Relaxed structures: I4/mmm TaNi2(110) on P63/mmc NiSb(0001)

3 cells of TaNi2(110) on 4 of NiSb(0001), with [3-31] along [11-20]; the film is strained by +2.0% and +0.3% in the plane and −0.4% along its normal. The learned potential PET-MAD placed the film on the substrate, for up to three pairs of terminations. DFT then relaxed up to 6 Å on each side of the interface, with the rest of the substrate held and the rest of the film rigid, and the same atoms of each slab alone.

The interface (56 Ni, 20 Sb and 18 Ta atoms), relaxed in r2SCAN+rVV10:
94
Lattice="7.8296 0 0 -3.9148 6.7807 0 0 0 38.4" pbc="T T F"
Sb 1.958 1.128 7.255
Sb 5.873 1.128 7.255
Sb 0 4.518 7.255
Sb 3.915 4.518 7.255
Ni -1.956 3.389 8.472
Ni 1.959 3.389 8.472
Ni -3.913 6.779 8.472
Ni 0.002 6.779 8.472
Sb 0.002 2.261 9.666
Sb 3.917 2.261 9.666
Sb -1.955 5.651 9.666
Sb 1.96 5.651 9.666
Ni 1.956 3.389 11.012
Ni 5.871 3.389 11.012
Ni -0.001 6.779 11.012
Ni 3.913 6.779 11.012
Sb 1.957 1.13 12.258
Sb 5.872 1.13 12.258
Sb 0 4.52 12.258
Sb 3.915 4.52 12.258
Ni 0 0 13.534
Ni 3.915 0 13.534
Ni -1.957 3.39 13.534
Ni 1.957 3.39 13.534
Sb 0.029 2.203 14.83
Sb 3.916 2.254 14.815
Sb -1.99 5.694 14.83
Sb 1.98 5.661 14.793
Ni 3.917 0.03 16.007
Ni -1.927 3.398 15.99
Ni 1.994 3.37 16.003
Ni 3.868 6.748 16.259
Sb 0.039 4.532 17.21
Sb 5.831 1.244 17.457
Sb 3.998 4.421 17.451
Sb 1.803 1.036 17.86
Ni 1.97 3.394 18.441
Ni 0.013 6.775 18.442
Ni -1.842 3.453 18.498
Ni 2.291 5.837 18.504
Ta 3.987 2.299 20.034
Ta 0.108 4.58 20.087
Ta 0.02 0.007 20.165
Ni -1.284 2.248 20.409
Ni 1.226 2.221 20.355
Ni -2.61 4.539 20.41
Ni -1.373 6.727 20.356
Ni 5.225 0.061 20.46
Ni 2.67 4.49 20.46
Ni -0.282 1.299 22.402
Ta 2.27 1.308 22.421
Ni 4.899 1.358 22.441
Ta -1.671 3.553 22.443
Ni 0.966 3.592 22.382
Ni 3.627 3.554 22.437
Ni -0.317 5.816 22.382
Ni -2.929 5.881 22.405
Ta 2.224 5.801 22.498
Ta 0.232 0.13 24.625
Ni 2.79 0.094 24.626
Ni -1.131 2.347 24.634
Ni 1.477 2.363 24.628
Ta 4.135 2.383 24.639
Ni -2.443 4.622 24.635
Ta 0.214 4.641 24.62
Ni 5.387 0.103 24.655
Ni 2.788 4.609 24.656
Ni -0.365 1.287 26.832
Ta 2.238 1.288 26.832
Ni 4.843 1.289 26.832
Ta -1.677 3.548 26.832
Ni 0.928 3.549 26.832
Ni 3.55 3.548 26.832
Ni -2.987 5.809 26.832
Ni -0.365 5.808 26.832
Ta 2.238 5.809 26.832
Ni 5.502 0.134 29.041
Ta 0.274 0.154 29.029
Ni 2.868 0.17 29.046
Ni -1.047 2.43 29.046
Ni 1.588 2.394 29.041
Ta 4.189 2.415 29.029
Ni -2.327 4.654 29.041
Ta 0.274 4.675 29.029
Ni 2.868 4.691 29.046
Ni -0.359 1.267 31.143
Ni 4.835 1.31 31.141
Ni 3.556 3.527 31.143
Ni 0.921 3.57 31.141
Ni -2.994 5.83 31.141
Ni -0.359 5.787 31.143
Ta 2.235 1.289 31.186
Ta -1.68 3.55 31.186
Ta 2.235 5.81 31.186

The strained slab of I4/mmm TaNi2(110) alone (36 Ni and 18 Ta atoms), relaxed in r2SCAN+rVV10:
54
Lattice="7.8296 0 0 -3.9148 6.7807 0 0 0 24" pbc="T T F"
Ta 0.254 0.145 6.511
Ta 4.169 2.405 6.511
Ta 0.254 4.665 6.511
Ni 2.837 0.147 6.602
Ni 5.462 0.121 6.602
Ni -1.078 2.407 6.602
Ni 1.548 2.381 6.602
Ni -2.367 4.642 6.602
Ni 2.837 4.668 6.602
Ni -0.279 1.307 8.677
Ta 2.273 1.311 8.692
Ni 4.908 1.363 8.676
Ta -1.642 3.571 8.692
Ni 0.993 3.623 8.676
Ni 3.636 3.568 8.676
Ni -0.279 5.828 8.676
Ta 2.274 5.832 8.692
Ni -2.921 5.884 8.676
Ta 0.238 0.136 10.899
Ni 2.806 0.106 10.895
Ni 5.41 0.114 10.894
Ni -1.109 2.366 10.895
Ni 1.495 2.375 10.894
Ta 4.153 2.396 10.899
Ni -2.419 4.635 10.894
Ni 2.806 4.626 10.895
Ta 0.238 4.656 10.899
Ni -0.354 1.296 13.092
Ta 2.249 1.297 13.091
Ni 4.854 1.297 13.092
Ta -1.666 3.557 13.091
Ni 0.939 3.557 13.092
Ni 3.561 3.556 13.092
Ni -2.976 5.817 13.092
Ni -0.354 5.816 13.092
Ta 2.249 5.817 13.091
Ni 5.513 0.142 15.3
Ta 0.285 0.163 15.288
Ni 2.879 0.179 15.306
Ni -1.036 2.439 15.306
Ni 1.599 2.403 15.3
Ta 4.199 2.423 15.288
Ni -2.316 4.663 15.3
Ta 0.285 4.684 15.288
Ni 2.879 4.699 15.306
Ni -0.348 1.275 17.402
Ta 2.246 1.298 17.445
Ni 4.846 1.318 17.4
Ni 3.567 3.536 17.402
Ta -1.669 3.558 17.445
Ni 0.931 3.578 17.4
Ni -2.983 5.839 17.4
Ni -0.348 5.796 17.402
Ta 2.246 5.818 17.445

The interface (56 Ni, 20 Sb and 18 Ta atoms), relaxed in r2SCAN+rVV10:
94
Lattice="7.8296 0 0 -3.9148 6.7807 0 0 0 38.4" pbc="T T F"
Ni 1.954 3.386 7.027
Ni 5.869 3.386 7.027
Ni -0.003 6.776 7.027
Ni 3.912 6.776 7.027
Sb 1.955 1.127 7.978
Sb 5.869 1.127 7.978
Sb -0.003 4.518 7.978
Sb 3.912 4.518 7.978
Ni 0.002 0 9.439
Ni 3.916 0 9.439
Ni -1.956 3.39 9.439
Ni 1.959 3.39 9.439
Sb 0.002 2.261 10.658
Sb 3.917 2.261 10.658
Sb -1.956 5.651 10.658
Sb 1.959 5.651 10.658
Ni 0 0 11.935
Ni 3.915 0 11.935
Ni -1.957 3.39 11.935
Ni 1.957 3.39 11.935
Sb 1.957 1.13 13.21
Sb 5.872 1.13 13.21
Sb 0 4.52 13.21
Sb 3.915 4.52 13.21
Ni 0.015 0.002 14.487
Ni -1.932 3.402 14.502
Ni 1.959 3.388 14.482
Ni 0.006 6.778 14.481
Sb 3.907 2.248 15.739
Sb 2.003 5.67 15.737
Sb 0.008 2.278 15.788
Sb -1.93 5.639 15.787
Ni 0.095 0.048 17.041
Ni 1.934 3.494 17.044
Ni 0.079 6.699 17.043
Ni 5.772 3.325 17.069
Sb 2.222 1.281 18.174
Sb 5.917 1.061 18.278
Sb -0.22 4.391 18.327
Sb 3.884 4.59 18.277
Ni 3.971 0.818 20.277
Ni 2.696 3.026 20.274
Ta 1.433 5.347 20.349
Ta 5.379 3.104 20.373
Ta 1.233 0.71 20.601
Ni 0.144 3.065 20.601
Ni -1.19 5.369 20.602
Ni 6.588 0.816 20.653
Ni 4.002 5.295 20.651
Ta 3.298 1.904 22.524
Ni 1.924 4.12 22.475
Ni 0.614 6.382 22.479
Ni 0.609 1.851 22.724
Ni 5.841 1.908 22.68
Ni 4.578 4.104 22.676
Ta -0.637 4.15 22.699
Ni -2.001 6.386 22.724
Ta 3.23 6.383 22.765
Ni 4.023 0.802 24.763
Ni 2.707 3.08 24.764
Ta 1.359 5.304 24.838
Ta 1.404 0.809 24.874
Ni 6.63 0.824 24.895
Ta 5.275 3.045 24.872
Ni 0.1 3.073 24.887
Ni -1.205 5.327 24.887
Ni 4.028 5.328 24.895
Ni 0.701 1.907 27.058
Ta 3.304 1.907 27.057
Ni 5.909 1.908 27.058
Ta -0.611 4.168 27.057
Ni 1.995 4.168 27.058
Ni 4.616 4.167 27.058
Ni -1.92 6.428 27.058
Ni 0.701 6.427 27.058
Ta 3.304 6.428 27.057
Ta 1.34 0.774 29.254
Ni 3.934 0.789 29.272
Ni 6.569 0.753 29.266
Ni 0.02 3.05 29.272
Ni 2.654 3.013 29.266
Ta 5.255 3.034 29.254
Ni -1.261 5.273 29.266
Ta 1.34 5.294 29.254
Ni 3.934 5.31 29.272
Ni 0.708 1.886 31.368
Ta 3.301 1.909 31.411
Ni 5.902 1.929 31.366
Ni 4.623 4.146 31.368
Ta -0.613 4.169 31.411
Ni 1.987 4.189 31.366
Ni -1.928 6.449 31.366
Ni 0.708 6.407 31.368
Ta 3.301 6.429 31.411
